Relaxed structures from a DFT study of these cases:
- a 2-atom Mn cluster on bare TiN(100)
- a single Mn adatom on bare TiN(100)
- a 3-atom Mn cluster on bare TiN(100)
- a 4-atom Mn cluster on bare TiN(100)
- a 5-atom Mn cluster on bare TiN(100)
- a 6-atom Mn cluster on bare TiN(100)

They can include metastable forms and reference structures, such as a clean host or a free molecule. Learned potentials proposed many of the starting structures, and made any amorphous part.

A slab (Mn5N52Ti52, net moment 1 μB), relaxed in PBEsol with the first 52 atoms held:
109
Lattice="10.77 0 0 0 10.77 0 0 0 24.9" pbc="T T F"
N 0 0 2
Ti 2.071 0.414 2
N 4.142 0.828 2
Ti 6.214 1.243 2
N 8.285 1.657 2
Ti 10.356 2.071 2
N 1.657 2.485 2
Ti 3.728 2.9 2
N 5.799 3.314 2
Ti 7.87 3.728 2
N 9.942 4.142 2
Ti 1.243 4.556 2
N 3.314 4.971 2
Ti 5.385 5.385 2
N 7.456 5.799 2
Ti 9.527 6.214 2
N 0.828 6.628 2
Ti 2.9 7.042 2
N 4.971 7.456 2
Ti 7.042 7.87 2
N 9.113 8.285 2
Ti 0.414 8.699 2
N 2.485 9.113 2
Ti 4.556 9.527 2
N 6.628 9.942 2
Ti 8.699 10.356 2
Ti 0 0 4.112
N 2.071 0.414 4.112
Ti 4.142 0.828 4.112
N 6.214 1.243 4.112
Ti 8.285 1.657 4.112
N 10.356 2.071 4.112
Ti 1.657 2.485 4.112
N 3.728 2.9 4.112
Ti 5.799 3.314 4.112
N 7.87 3.728 4.112
Ti 9.942 4.142 4.112
N 1.243 4.556 4.112
Ti 3.314 4.971 4.112
N 5.385 5.385 4.112
Ti 7.456 5.799 4.112
N 9.527 6.214 4.112
Ti 0.828 6.628 4.112
N 2.9 7.042 4.112
Ti 4.971 7.456 4.112
N 7.042 7.87 4.112
Ti 9.113 8.285 4.112
N 0.414 8.699 4.112
Ti 2.485 9.113 4.112
N 4.556 9.527 4.112
Ti 6.628 9.942 4.112
N 8.699 10.356 4.112
N 10.769 0.004 6.16
Ti 2.07 0.411 6.243
N 4.142 0.829 6.229
Ti 6.216 1.248 6.201
N 8.28 1.664 6.238
Ti 10.354 2.079 6.249
N 1.66 2.49 6.239
Ti 3.725 2.892 6.2
N 5.8 3.317 6.216
Ti 7.878 3.731 6.206
Ti 1.235 4.555 6.201
N 3.317 4.967 6.216
Ti 5.391 5.383 6.19
N 7.456 5.8 6.23
N 0.831 6.619 6.234
Ti 2.892 7.044 6.19
N 4.971 7.455 6.211
Ti 7.041 7.869 6.186
N 9.103 8.281 6.209
Ti 0.415 8.686 6.218
N 2.497 9.11 6.228
Ti 4.555 9.535 6.196
N 6.622 9.945 6.223
Ti 8.696 10.358 6.233
N 9.941 4.15 6.256
Ti 9.533 6.229 6.264
Ti 4.182 0.844 8.215
Ti 5.786 3.325 8.199
Ti 3.339 4.976 8.197
Ti 7.415 5.785 8.219
Ti 4.983 7.446 8.19
Ti 9.005 8.281 8.247
N 0.433 8.686 8.206
Ti 6.566 9.935 8.209
Ti 0.01 10.766 8.161
Ti 8.2 1.699 8.263
N 10.348 2.092 8.349
Ti 1.713 2.551 8.258
Ti 9.934 4.159 8.262
N 5.388 5.385 8.35
Ti 0.915 6.582 8.265
N 7.005 7.87 8.328
Ti 2.577 9.066 8.253
N 2.095 0.41 8.408
N 6.2 1.253 8.369
N 3.74 2.909 8.358
N 7.85 3.738 8.358
N 1.274 4.559 8.357
N 2.926 7.029 8.351
N 4.563 9.519 8.364
N 8.664 10.356 8.376
N 9.518 6.218 8.455
Mn 0.243 8.891 9.976
Mn 9.359 10.308 10.142
Mn 1.443 0.149 10.183
Mn 10.392 1.614 10.176
Mn 9.849 6.927 10.273

A slab (Mn5N52Ti52, net moment 10.4 μB), relaxed in RPBE with the first 52 atoms held:
109
Lattice="10.77 0 0 0 10.77 0 0 0 24.9" pbc="T T F"
N 0 0 2
Ti 2.071 0.414 2
N 4.142 0.828 2
Ti 6.214 1.243 2
N 8.285 1.657 2
Ti 10.356 2.071 2
N 1.657 2.485 2
Ti 3.728 2.9 2
N 5.799 3.314 2
Ti 7.87 3.728 2
N 9.942 4.142 2
Ti 1.243 4.556 2
N 3.314 4.971 2
Ti 5.385 5.385 2
N 7.456 5.799 2
Ti 9.527 6.214 2
N 0.828 6.628 2
Ti 2.9 7.042 2
N 4.971 7.456 2
Ti 7.042 7.87 2
N 9.113 8.285 2
Ti 0.414 8.699 2
N 2.485 9.113 2
Ti 4.556 9.527 2
N 6.628 9.942 2
Ti 8.699 10.356 2
Ti 0 0 4.112
N 2.071 0.414 4.112
Ti 4.142 0.828 4.112
N 6.214 1.243 4.112
Ti 8.285 1.657 4.112
N 10.356 2.071 4.112
Ti 1.657 2.485 4.112
N 3.728 2.9 4.112
Ti 5.799 3.314 4.112
N 7.87 3.728 4.112
Ti 9.942 4.142 4.112
N 1.243 4.556 4.112
Ti 3.314 4.971 4.112
N 5.385 5.385 4.112
Ti 7.456 5.799 4.112
N 9.527 6.214 4.112
Ti 0.828 6.628 4.112
N 2.9 7.042 4.112
Ti 4.971 7.456 4.112
N 7.042 7.87 4.112
Ti 9.113 8.285 4.112
N 0.414 8.699 4.112
Ti 2.485 9.113 4.112
N 4.556 9.527 4.112
Ti 6.628 9.942 4.112
N 8.699 10.356 4.112
Ti 2.063 0.413 6.257
N 4.14 0.828 6.294
Ti 6.219 1.243 6.324
N 8.285 1.657 6.257
Ti 10.35 2.071 6.324
N 1.659 2.486 6.294
Ti 3.736 2.901 6.257
N 5.798 3.316 6.303
Ti 7.871 3.722 6.324
N 9.944 4.143 6.303
Ti 1.238 4.556 6.263
N 3.312 4.972 6.27
Ti 5.386 5.38 6.263
N 7.455 5.801 6.294
Ti 9.529 6.205 6.257
N 0.83 6.63 6.27
Ti 2.9 7.042 6.26
N 4.97 7.454 6.27
Ti 7.04 7.878 6.257
N 9.114 8.282 6.294
Ti 0.413 8.703 6.263
N 2.487 9.112 6.27
Ti 4.561 9.528 6.263
N 6.626 9.941 6.303
Ti 8.698 10.361 6.324
N 0.001 10.768 6.303
Ti 4.098 0.81 8.327
Ti 8.285 1.657 8.33
Ti 1.702 2.503 8.327
Ti 3.301 4.989 8.297
Ti 7.438 5.844 8.327
Ti 0.847 6.641 8.297
Ti 4.952 7.443 8.297
Ti 9.131 8.24 8.327
Ti 2.498 9.095 8.297
N 6.184 1.237 8.426
N 10.385 2.076 8.425
Ti 5.737 3.357 8.399
N 7.865 3.758 8.426
Ti 9.985 4.205 8.399
Ti 6.584 9.879 8.399
N 8.704 10.326 8.426
Ti 0.062 10.726 8.399
N 2.084 0.404 8.475
N 3.715 2.909 8.475
N 1.257 4.572 8.467
N 5.37 5.399 8.467
N 9.537 6.226 8.475
N 2.9 7.042 8.472
N 7.032 7.857 8.475
N 0.43 8.685 8.468
N 4.543 9.512 8.467
Mn 6.445 1.29 10.377
Mn 10.125 2.023 10.377
Mn 7.918 3.497 10.377
Mn 8.651 10.587 10.377
Mn 8.285 1.657 12.12

A slab (Mn5N52Ti52, net moment 8 μB), relaxed in PBEsol with the first 52 atoms held:
109
Lattice="10.77 0 0 0 10.77 0 0 0 24.9" pbc="T T F"
N 0 0 2
Ti 2.071 0.414 2
N 4.142 0.828 2
Ti 6.214 1.243 2
N 8.285 1.657 2
Ti 10.356 2.071 2
N 1.657 2.485 2
Ti 3.728 2.9 2
N 5.799 3.314 2
Ti 7.87 3.728 2
N 9.942 4.142 2
Ti 1.243 4.556 2
N 3.314 4.971 2
Ti 5.385 5.385 2
N 7.456 5.799 2
Ti 9.527 6.214 2
N 0.828 6.628 2
Ti 2.9 7.042 2
N 4.971 7.456 2
Ti 7.042 7.87 2
N 9.113 8.285 2
Ti 0.414 8.699 2
N 2.485 9.113 2
Ti 4.556 9.527 2
N 6.628 9.942 2
Ti 8.699 10.356 2
Ti 0 0 4.112
N 2.071 0.414 4.112
Ti 4.142 0.828 4.112
N 6.214 1.243 4.112
Ti 8.285 1.657 4.112
N 10.356 2.071 4.112
Ti 1.657 2.485 4.112
N 3.728 2.9 4.112
Ti 5.799 3.314 4.112
N 7.87 3.728 4.112
Ti 9.942 4.142 4.112
N 1.243 4.556 4.112
Ti 3.314 4.971 4.112
N 5.385 5.385 4.112
Ti 7.456 5.799 4.112
N 9.527 6.214 4.112
Ti 0.828 6.628 4.112
N 2.9 7.042 4.112
Ti 4.971 7.456 4.112
N 7.042 7.87 4.112
Ti 9.113 8.285 4.112
N 0.414 8.699 4.112
Ti 2.485 9.113 4.112
N 4.556 9.527 4.112
Ti 6.628 9.942 4.112
N 8.699 10.356 4.112
Ti 2.063 0.412 6.194
N 4.138 0.827 6.231
Ti 6.217 1.243 6.25
N 8.285 1.657 6.202
Ti 10.353 2.071 6.25
N 1.661 2.487 6.231
Ti 3.736 2.901 6.194
N 5.795 3.318 6.24
Ti 7.87 3.725 6.25
N 9.946 4.146 6.24
Ti 1.239 4.555 6.197
N 3.313 4.973 6.215
Ti 5.387 5.382 6.197
N 7.455 5.803 6.231
Ti 9.529 6.206 6.194
N 0.831 6.629 6.215
Ti 2.9 7.042 6.195
N 4.969 7.455 6.215
Ti 7.04 7.878 6.194
N 9.114 8.28 6.231
Ti 0.412 8.702 6.197
N 2.487 9.111 6.215
Ti 4.56 9.529 6.197
N 6.623 9.937 6.24
Ti 8.699 10.359 6.25
N 0.004 10.765 6.24
Ti 4.092 0.809 8.218
Ti 1.707 2.505 8.218
Ti 3.299 4.99 8.195
Ti 7.437 5.849 8.218
Ti 0.848 6.642 8.195
Ti 4.952 7.441 8.195
Ti 9.133 8.235 8.218
Ti 2.5 9.094 8.195
N 6.172 1.235 8.296
Ti 8.284 1.657 8.258
N 10.397 2.079 8.296
Ti 5.728 3.363 8.284
N 7.863 3.77 8.296
Ti 9.99 4.214 8.284
Ti 6.579 9.87 8.284
N 8.707 10.314 8.296
Ti 0.071 10.721 8.284
N 2.082 0.404 8.357
N 3.717 2.91 8.357
N 1.257 4.571 8.351
N 5.37 5.399 8.351
N 9.537 6.224 8.357
N 2.9 7.042 8.351
N 7.032 7.86 8.356
N 0.429 8.685 8.351
N 4.543 9.513 8.351
Mn 6.55 1.312 10.132
Mn 10.02 2.001 10.132
Mn 7.94 3.392 10.132
Mn 8.629 10.692 10.132
Mn 8.285 1.657 11.713

A slab (Mn6N52Ti52), relaxed in r2SCAN+rVV10 with the first 52 atoms held:
110
Lattice="10.77 0 0 0 10.77 0 0 0 24.9" pbc="T T F"
N 0 0 2
Ti 2.071 0.414 2
N 4.142 0.828 2
Ti 6.214 1.243 2
N 8.285 1.657 2
Ti 10.356 2.071 2
N 1.657 2.485 2
Ti 3.728 2.9 2
N 5.799 3.314 2
Ti 7.87 3.728 2
N 9.942 4.142 2
Ti 1.243 4.556 2
N 3.314 4.971 2
Ti 5.385 5.385 2
N 7.456 5.799 2
Ti 9.527 6.214 2
N 0.828 6.628 2
Ti 2.9 7.042 2
N 4.971 7.456 2
Ti 7.042 7.87 2
N 9.113 8.285 2
Ti 0.414 8.699 2
N 2.485 9.113 2
Ti 4.556 9.527 2
N 6.628 9.942 2
Ti 8.699 10.356 2
Ti 0 0 4.112
N 2.071 0.414 4.112
Ti 4.142 0.828 4.112
N 6.214 1.243 4.112
Ti 8.285 1.657 4.112
N 10.356 2.071 4.112
Ti 1.657 2.485 4.112
N 3.728 2.9 4.112
Ti 5.799 3.314 4.112
N 7.87 3.728 4.112
Ti 9.942 4.142 4.112
N 1.243 4.556 4.112
Ti 3.314 4.971 4.112
N 5.385 5.385 4.112
Ti 7.456 5.799 4.112
N 9.527 6.214 4.112
Ti 0.828 6.628 4.112
N 2.9 7.042 4.112
Ti 4.971 7.456 4.112
N 7.042 7.87 4.112
Ti 9.113 8.285 4.112
N 0.414 8.699 4.112
Ti 2.485 9.113 4.112
N 4.556 9.527 4.112
Ti 6.628 9.942 4.112
N 8.699 10.356 4.112
N 0 -0.001 6.22
Ti 6.219 1.237 6.216
Ti 3.725 2.899 6.211
N 5.8 3.317 6.236
Ti 7.876 3.718 6.216
Ti 1.243 4.556 6.216
Ti 5.38 5.396 6.216
N 7.456 5.796 6.236
Ti 9.53 6.214 6.211
Ti 7.037 7.877 6.216
N 2.486 9.114 6.22
Ti 2.074 0.418 6.26
N 4.146 0.831 6.257
N 8.286 1.657 6.263
Ti 10.357 2.067 6.277
N 1.658 2.488 6.259
N 9.942 4.141 6.255
N 3.314 4.972 6.255
N 0.827 6.625 6.259
Ti 2.899 7.046 6.277
N 4.97 7.457 6.263
N 9.109 8.282 6.257
Ti 0.412 8.695 6.26
Ti 4.56 9.526 6.275
N 6.628 9.942 6.268
Ti 8.696 10.357 6.275
Ti 5.8 3.333 8.234
Ti 7.455 5.78 8.234
Ti 2.493 9.117 8.249
Ti 10.762 10.765 8.249
N 2.077 0.42 8.324
Ti 4.178 0.893 8.307
Ti 8.235 1.696 8.324
Ti 1.69 2.534 8.315
Ti 9.932 4.16 8.269
Ti 3.323 4.953 8.269
Ti 0.796 6.579 8.315
Ti 5.021 7.417 8.324
Ti 9.077 8.22 8.308
N 0.409 8.693 8.324
Ti 6.628 9.941 8.302
N 6.211 1.27 8.364
N 10.359 2.076 8.374
N 3.74 2.921 8.381
N 7.859 3.734 8.374
N 1.243 4.556 8.374
N 5.397 5.379 8.374
N 9.516 6.192 8.381
N 2.897 7.037 8.374
N 7.044 7.843 8.364
N 4.568 9.537 8.369
N 8.688 10.346 8.369
Mn 2.022 0.298 10.369
Mn 10.444 1.808 10.428
Mn 2.81 7.305 10.43
Mn 0.461 8.815 10.368
Mn 4.383 9.538 10.423
Mn 8.873 10.346 10.419

A slab (Mn6N52Ti52, net moment 6.9 μB), relaxed in r2SCAN+rVV10 with the first 52 atoms held:
110
Lattice="10.77 0 0 0 10.77 0 0 0 24.9" pbc="T T F"
N 0 0 2
Ti 2.071 0.414 2
N 4.142 0.828 2
Ti 6.214 1.243 2
N 8.285 1.657 2
Ti 10.356 2.071 2
N 1.657 2.485 2
Ti 3.728 2.9 2
N 5.799 3.314 2
Ti 7.87 3.728 2
N 9.942 4.142 2
Ti 1.243 4.556 2
N 3.314 4.971 2
Ti 5.385 5.385 2
N 7.456 5.799 2
Ti 9.527 6.214 2
N 0.828 6.628 2
Ti 2.9 7.042 2
N 4.971 7.456 2
Ti 7.042 7.87 2
N 9.113 8.285 2
Ti 0.414 8.699 2
N 2.485 9.113 2
Ti 4.556 9.527 2
N 6.628 9.942 2
Ti 8.699 10.356 2
Ti 0 0 4.112
N 2.071 0.414 4.112
Ti 4.142 0.828 4.112
N 6.214 1.243 4.112
Ti 8.285 1.657 4.112
N 10.356 2.071 4.112
Ti 1.657 2.485 4.112
N 3.728 2.9 4.112
Ti 5.799 3.314 4.112
N 7.87 3.728 4.112
Ti 9.942 4.142 4.112
N 1.243 4.556 4.112
Ti 3.314 4.971 4.112
N 5.385 5.385 4.112
Ti 7.456 5.799 4.112
N 9.527 6.214 4.112
Ti 0.828 6.628 4.112
N 2.9 7.042 4.112
Ti 4.971 7.456 4.112
N 7.042 7.87 4.112
Ti 9.113 8.285 4.112
N 0.414 8.699 4.112
Ti 2.485 9.113 4.112
N 4.556 9.527 4.112
Ti 6.628 9.942 4.112
N 8.699 10.356 4.112
N 4.142 0.831 6.214
Ti 10.364 2.068 6.209
N 5.8 3.314 6.249
Ti 7.862 3.726 6.213
N 9.94 4.142 6.233
Ti 1.252 4.55 6.216
N 3.313 4.971 6.248
N 7.456 5.799 6.249
Ti 9.523 6.214 6.206
N 0.828 6.627 6.232
Ti 2.911 7.043 6.215
Ti 7.029 7.871 6.213
N 9.114 8.285 6.232
Ti 0.424 8.705 6.213
Ti 8.692 10.356 6.214
N 0.001 0 6.255
Ti 2.082 0.42 6.279
Ti 6.201 1.244 6.283
N 8.285 1.656 6.253
N 1.655 2.484 6.26
Ti 3.726 2.903 6.263
Ti 5.377 5.38 6.276
N 4.971 7.454 6.262
N 2.486 9.113 6.259
Ti 4.556 9.523 6.285
N 6.628 9.941 6.258
Ti 9.931 4.152 8.23
Ti 0.803 6.621 8.228
Ti 9.131 8.277 8.227
Ti 4.145 0.828 8.255
Ti 8.33 1.668 8.258
Ti 1.582 2.515 8.327
N 3.712 2.918 8.294
Ti 5.858 3.346 8.318
Ti 3.24 5.006 8.312
Ti 7.508 5.821 8.252
Ti 4.983 7.441 8.308
Ti 2.435 9.043 8.307
Ti 6.703 9.898 8.305
Ti 10.731 10.753 8.262
N 2.055 0.409 8.373
N 6.235 1.248 8.392
N 10.341 2.077 8.383
N 7.89 3.738 8.371
N 1.216 4.564 8.378
N 5.405 5.396 8.394
N 9.528 6.214 8.383
N 2.866 7.035 8.36
N 7.073 7.869 8.353
N 0.401 8.684 8.372
N 4.564 9.498 8.382
N 8.717 10.345 8.383
Mn 2.4 0.466 10.324
Mn 3.72 2.878 10.272
Mn 5.895 1.151 10.352
Mn 5.107 5.266 10.418
Mn 4.535 9.595 10.395
Mn 4.07 1.121 12.151

A slab (Mn6N52Ti52, net moment 6.6 μB), relaxed in r2SCAN+rVV10 with the first 52 atoms held:
110
Lattice="10.77 0 0 0 10.77 0 0 0 24.9" pbc="T T F"
N 0 0 2
Ti 2.071 0.414 2
N 4.142 0.828 2
Ti 6.214 1.243 2
N 8.285 1.657 2
Ti 10.356 2.071 2
N 1.657 2.485 2
Ti 3.728 2.9 2
N 5.799 3.314 2
Ti 7.87 3.728 2
N 9.942 4.142 2
Ti 1.243 4.556 2
N 3.314 4.971 2
Ti 5.385 5.385 2
N 7.456 5.799 2
Ti 9.527 6.214 2
N 0.828 6.628 2
Ti 2.9 7.042 2
N 4.971 7.456 2
Ti 7.042 7.87 2
N 9.113 8.285 2
Ti 0.414 8.699 2
N 2.485 9.113 2
Ti 4.556 9.527 2
N 6.628 9.942 2
Ti 8.699 10.356 2
Ti 0 0 4.112
N 2.071 0.414 4.112
Ti 4.142 0.828 4.112
N 6.214 1.243 4.112
Ti 8.285 1.657 4.112
N 10.356 2.071 4.112
Ti 1.657 2.485 4.112
N 3.728 2.9 4.112
Ti 5.799 3.314 4.112
N 7.87 3.728 4.112
Ti 9.942 4.142 4.112
N 1.243 4.556 4.112
Ti 3.314 4.971 4.112
N 5.385 5.385 4.112
Ti 7.456 5.799 4.112
N 9.527 6.214 4.112
Ti 0.828 6.628 4.112
N 2.9 7.042 4.112
Ti 4.971 7.456 4.112
N 7.042 7.87 4.112
Ti 9.113 8.285 4.112
N 0.414 8.699 4.112
Ti 2.485 9.113 4.112
N 4.556 9.527 4.112
Ti 6.628 9.942 4.112
N 8.699 10.356 4.112
N 4.141 0.83 6.239
Ti 10.352 2.064 6.216
Ti 3.73 2.896 6.206
N 5.8 3.314 6.249
Ti 7.869 3.72 6.214
N 9.939 4.14 6.234
Ti 1.239 4.57 6.211
Ti 5.382 5.39 6.209
N 7.46 5.797 6.233
Ti 9.538 6.217 6.218
Ti 7.036 7.877 6.211
N 2.487 9.115 6.213
Ti 8.703 10.358 6.218
N -0.001 0.001 6.263
Ti 2.071 0.408 6.267
Ti 6.208 1.23 6.292
N 8.281 1.654 6.256
N 1.652 2.49 6.251
N 3.313 4.971 6.253
N 0.829 6.631 6.264
Ti 2.896 7.051 6.271
N 4.972 7.454 6.257
N 9.114 8.284 6.255
Ti 0.42 8.699 6.278
Ti 4.561 9.526 6.265
N 6.632 9.941 6.251
Ti 9.924 4.135 8.233
Ti 7.477 5.786 8.23
Ti 10.724 0.039 8.335
N 2.067 0.442 8.339
Ti 4.124 0.9 8.289
Ti 8.295 1.669 8.274
Ti 1.629 2.536 8.259
Ti 5.806 3.36 8.256
Ti 3.321 4.93 8.261
Ti 0.792 6.57 8.338
N 2.909 7.023 8.336
Ti 5.036 7.401 8.325
Ti 9.087 8.266 8.262
Ti 2.495 9.116 8.256
N 4.57 9.519 8.304
Ti 6.684 9.9 8.305
N 6.205 1.256 8.427
N 10.336 2.085 8.379
N 3.721 2.926 8.363
N 7.873 3.735 8.374
N 1.231 4.548 8.382
N 5.404 5.371 8.377
N 9.52 6.195 8.377
N 7.061 7.852 8.382
N 0.398 8.696 8.354
N 8.699 10.353 8.373
Mn 2.161 0.279 10.324
Mn 2.922 7.244 10.31
Mn 0.634 8.751 10.334
Mn 4.498 9.539 10.275
Mn 5.992 0.939 10.463
Mn 2.603 9.151 12.049

A slab (Mn6N52Ti52), relaxed in RPBE with the first 52 atoms held:
110
Lattice="10.77 0 0 0 10.77 0 0 0 24.9" pbc="T T F"
N 0 0 2
Ti 2.071 0.414 2
N 4.142 0.828 2
Ti 6.214 1.243 2
N 8.285 1.657 2
Ti 10.356 2.071 2
N 1.657 2.485 2
Ti 3.728 2.9 2
N 5.799 3.314 2
Ti 7.87 3.728 2
N 9.942 4.142 2
Ti 1.243 4.556 2
N 3.314 4.971 2
Ti 5.385 5.385 2
N 7.456 5.799 2
Ti 9.527 6.214 2
N 0.828 6.628 2
Ti 2.9 7.042 2
N 4.971 7.456 2
Ti 7.042 7.87 2
N 9.113 8.285 2
Ti 0.414 8.699 2
N 2.485 9.113 2
Ti 4.556 9.527 2
N 6.628 9.942 2
Ti 8.699 10.356 2
Ti 0 0 4.112
N 2.071 0.414 4.112
Ti 4.142 0.828 4.112
N 6.214 1.243 4.112
Ti 8.285 1.657 4.112
N 10.356 2.071 4.112
Ti 1.657 2.485 4.112
N 3.728 2.9 4.112
Ti 5.799 3.314 4.112
N 7.87 3.728 4.112
Ti 9.942 4.142 4.112
N 1.243 4.556 4.112
Ti 3.314 4.971 4.112
N 5.385 5.385 4.112
Ti 7.456 5.799 4.112
N 9.527 6.214 4.112
Ti 0.828 6.628 4.112
N 2.9 7.042 4.112
Ti 4.971 7.456 4.112
N 7.042 7.87 4.112
Ti 9.113 8.285 4.112
N 0.414 8.699 4.112
Ti 2.485 9.113 4.112
N 4.556 9.527 4.112
Ti 6.628 9.942 4.112
N 8.699 10.356 4.112
N -0.001 -0.001 6.245
N 2.486 9.113 6.242
Ti 2.071 0.417 6.302
N 4.148 0.833 6.295
Ti 6.222 1.24 6.259
N 8.285 1.658 6.306
Ti 10.355 2.063 6.325
N 1.657 2.488 6.297
Ti 3.726 2.897 6.256
N 5.799 3.317 6.272
Ti 7.874 3.721 6.259
N 9.942 4.14 6.292
Ti 1.243 4.552 6.255
N 3.313 4.971 6.295
Ti 5.38 5.392 6.258
N 7.455 5.798 6.271
Ti 9.528 6.218 6.256
N 0.827 6.622 6.298
Ti 2.898 7.045 6.322
N 4.971 7.456 6.302
Ti 7.038 7.875 6.26
N 9.108 8.283 6.296
Ti 0.412 8.699 6.304
Ti 4.556 9.528 6.32
N 6.629 9.942 6.315
Ti 8.701 10.358 6.323
Ti 5.798 3.338 8.299
Ti 9.927 4.167 8.324
Ti 3.324 4.954 8.334
Ti 7.454 5.781 8.298
Ti 2.509 9.104 8.295
Ti 10.757 10.768 8.316
N 2.083 0.423 8.401
Ti 4.191 0.905 8.369
Ti 8.225 1.704 8.389
Ti 1.693 2.538 8.384
Ti 0.791 6.565 8.373
Ti 5.024 7.411 8.38
Ti 9.075 8.216 8.383
N 0.409 8.686 8.408
Ti 6.62 9.938 8.368
N 6.212 1.27 8.462
N 10.357 2.093 8.49
N 3.742 2.921 8.479
N 7.859 3.737 8.471
N 1.241 4.556 8.473
N 5.394 5.381 8.469
N 9.514 6.193 8.48
N 2.897 7.026 8.483
N 7.04 7.846 8.466
N 4.572 9.537 8.476
N 8.678 10.343 8.469
Mn 1.957 0.171 10.329
Mn 0.574 8.932 10.341
Mn 10.501 1.658 10.432
Mn 9.024 10.355 10.435
Mn 2.72 7.434 10.481
Mn 4.185 9.565 10.472

A slab (Mn6N52Ti52), relaxed in PBEsol with the first 52 atoms held:
110
Lattice="10.77 0 0 0 10.77 0 0 0 24.9" pbc="T T F"
N 0 0 2
Ti 2.071 0.414 2
N 4.142 0.828 2
Ti 6.214 1.243 2
N 8.285 1.657 2
Ti 10.356 2.071 2
N 1.657 2.485 2
Ti 3.728 2.9 2
N 5.799 3.314 2
Ti 7.87 3.728 2
N 9.942 4.142 2
Ti 1.243 4.556 2
N 3.314 4.971 2
Ti 5.385 5.385 2
N 7.456 5.799 2
Ti 9.527 6.214 2
N 0.828 6.628 2
Ti 2.9 7.042 2
N 4.971 7.456 2
Ti 7.042 7.87 2
N 9.113 8.285 2
Ti 0.414 8.699 2
N 2.485 9.113 2
Ti 4.556 9.527 2
N 6.628 9.942 2
Ti 8.699 10.356 2
Ti 0 0 4.112
N 2.071 0.414 4.112
Ti 4.142 0.828 4.112
N 6.214 1.243 4.112
Ti 8.285 1.657 4.112
N 10.356 2.071 4.112
Ti 1.657 2.485 4.112
N 3.728 2.9 4.112
Ti 5.799 3.314 4.112
N 7.87 3.728 4.112
Ti 9.942 4.142 4.112
N 1.243 4.556 4.112
Ti 3.314 4.971 4.112
N 5.385 5.385 4.112
Ti 7.456 5.799 4.112
N 9.527 6.214 4.112
Ti 0.828 6.628 4.112
N 2.9 7.042 4.112
Ti 4.971 7.456 4.112
N 7.042 7.87 4.112
Ti 9.113 8.285 4.112
N 0.414 8.699 4.112
Ti 2.485 9.113 4.112
N 4.556 9.527 4.112
Ti 6.628 9.942 4.112
N 8.699 10.356 4.112
N 10.767 0.002 6.158
Ti 2.079 0.425 6.212
N 4.155 0.836 6.23
Ti 6.223 1.237 6.201
N 8.286 1.658 6.246
N 1.662 2.497 6.231
Ti 3.729 2.899 6.195
N 5.803 3.317 6.218
Ti 7.877 3.72 6.198
N 9.942 4.14 6.233
Ti 1.243 4.556 6.198
N 3.314 4.973 6.233
Ti 5.378 5.393 6.198
N 7.452 5.796 6.218
Ti 9.527 6.214 6.195
N 0.824 6.616 6.231
N 4.97 7.455 6.245
Ti 7.033 7.876 6.201
N 9.101 8.277 6.23
Ti 0.406 8.688 6.212
N 2.488 9.111 6.157
Ti 10.359 2.067 6.255
Ti 2.897 7.046 6.254
Ti 4.557 9.53 6.252
N 6.628 9.941 6.254
Ti 8.698 10.353 6.253
Ti 10.757 0.005 8.155
Ti 5.802 3.336 8.201
Ti 9.929 4.165 8.222
Ti 3.327 4.948 8.222
Ti 7.454 5.777 8.202
Ti 2.498 9.108 8.153
N 2.082 0.427 8.252
Ti 4.197 0.913 8.256
Ti 8.228 1.7 8.268
Ti 1.704 2.561 8.255
Ti 0.782 6.552 8.255
Ti 5.028 7.413 8.268
Ti 9.058 8.199 8.255
N 0.404 8.687 8.253
Ti 6.628 9.942 8.253
N 6.219 1.268 8.363
N 10.366 2.086 8.409
N 3.743 2.921 8.364
N 7.864 3.729 8.359
N 1.243 4.556 8.366
N 5.391 5.383 8.359
N 9.512 6.192 8.365
N 2.889 7.027 8.407
N 7.036 7.846 8.364
N 4.569 9.547 8.396
N 8.687 10.336 8.395
Mn 1.858 0.059 10.027
Mn 0.637 9.049 10.031
Mn 10.63 1.476 10.211
Mn 2.63 7.637 10.206
Mn 3.951 9.575 10.209
Mn 9.299 10.302 10.211
